Relaxed structures: Fm-3m BaF2(110) on F-43m SiC(110)

1 cell of BaF2(110) on 2 of SiC(110), with [1-10] along [001]; the film is strained by −0.1% and −0.1% in the plane and +0.1% along its normal. The learned potential PET-MAD placed the film on the substrate, for up to three pairs of terminations. DFT then relaxed up to 6 Å on each side of the interface, with the rest of the substrate held and the rest of the film rigid, and the same atoms of each slab alone.

The interface (9 Ba, 24 C, 18 F and 24 Si atoms), relaxed in r2SCAN+rVV10:
75
Lattice="0 4.3503 0 -6.1523 0 0 0 0 50.4" pbc="T T F"
C -3.079 1.129 6.758
C -0.002 1.129 6.758
Si -4.618 1.952 6.995
Si -1.542 1.952 6.995
Si -3.077 0.003 8.227
Si -0.001 0.003 8.227
C -4.616 3.291 8.265
C -1.54 3.291 8.265
C -3.078 1.085 9.809
C -0.002 1.085 9.809
Si -4.616 2.173 9.835
Si -1.539 2.173 9.835
Si -3.077 0.003 11.35
Si -0.001 0.003 11.35
C -4.616 3.267 11.354
C -1.54 3.267 11.354
C -3.076 1.088 12.888
C 0 1.088 12.888
Si -4.614 2.175 12.888
Si -1.538 2.175 12.888
Si -3.076 0 14.426
Si 0 0 14.426
C -4.614 3.263 14.426
C -1.538 3.263 14.426
C -3.076 1.088 15.964
C 0 1.088 15.964
Si -4.614 2.175 15.964
Si -1.538 2.175 15.964
Si -3.076 0 17.503
Si 0 0 17.503
C -4.614 3.263 17.503
C -1.538 3.263 17.503
C -3.076 1.096 19.036
C 0 1.087 19.049
Si -4.62 2.18 19.047
Si -1.532 2.18 19.046
Si -3.076 4.34 20.548
Si 0 0.005 20.598
C -4.619 3.257 20.586
C -1.533 3.257 20.585
C -3.077 1.126 22.108
C -6.151 1.089 22.17
Si -4.634 2.178 22.169
Si -1.518 2.178 22.166
Si -3.079 4.102 23.305
Si -6.151 4.252 23.646
C -4.606 3.28 23.671
C -1.545 3.286 23.659
F -0.017 0.738 25.096
Ba -2.978 1.909 25.914
F -3.235 4.074 27.03
F -1.293 1.962 27.852
Ba -5.938 4.13 27.941
F -4.589 1.946 27.996
Ba -2.885 1.975 30.043
F -4.433 4.146 30.088
F -1.322 4.149 30.056
F -4.421 1.976 32.248
F -1.345 1.976 32.248
Ba -5.959 4.151 32.248
Ba -2.883 1.976 34.427
F -4.421 4.151 34.427
F -1.345 4.151 34.427
F -4.421 1.976 36.606
F -1.345 1.976 36.606
Ba -5.959 4.151 36.606
Ba -2.882 1.975 38.772
F -4.426 4.148 38.806
F -1.335 4.149 38.807
F -4.408 1.972 40.969
F -1.356 1.972 40.967
Ba -5.958 4.147 41.048
Ba -2.882 1.969 43.024
F -4.307 4.143 43.108
F -1.458 4.144 43.106

The strained slab of Fm-3m BaF2(110) alone (9 Ba and 18 F atoms), relaxed in r2SCAN+rVV10:
27
Lattice="0 4.3503 0 -6.1523 0 0 0 0 30.72" pbc="T T F"
F -3.132 0.36 6.693
F -0.258 0.36 6.693
Ba -1.695 2.536 6.76
Ba -4.773 0.361 8.752
F -3.221 2.536 8.822
F -0.172 2.536 8.823
F -3.241 0.362 10.99
F -0.153 0.363 10.989
Ba -1.698 2.537 11.019
Ba -4.775 0.364 13.182
F -3.237 2.539 13.182
F -0.161 2.539 13.182
F -3.237 0.364 15.361
F -0.161 0.364 15.361
Ba -1.699 2.539 15.361
Ba -4.775 0.364 17.541
F -3.237 2.539 17.541
F -0.161 2.539 17.541
F -3.243 0.362 19.74
F -0.151 0.363 19.741
Ba -1.699 2.539 19.706
F -3.224 2.536 21.903
F -0.173 2.536 21.902
Ba -4.775 0.36 21.982
F -3.123 0.356 24.042
F -0.274 0.358 24.041
Ba -1.698 2.532 23.958
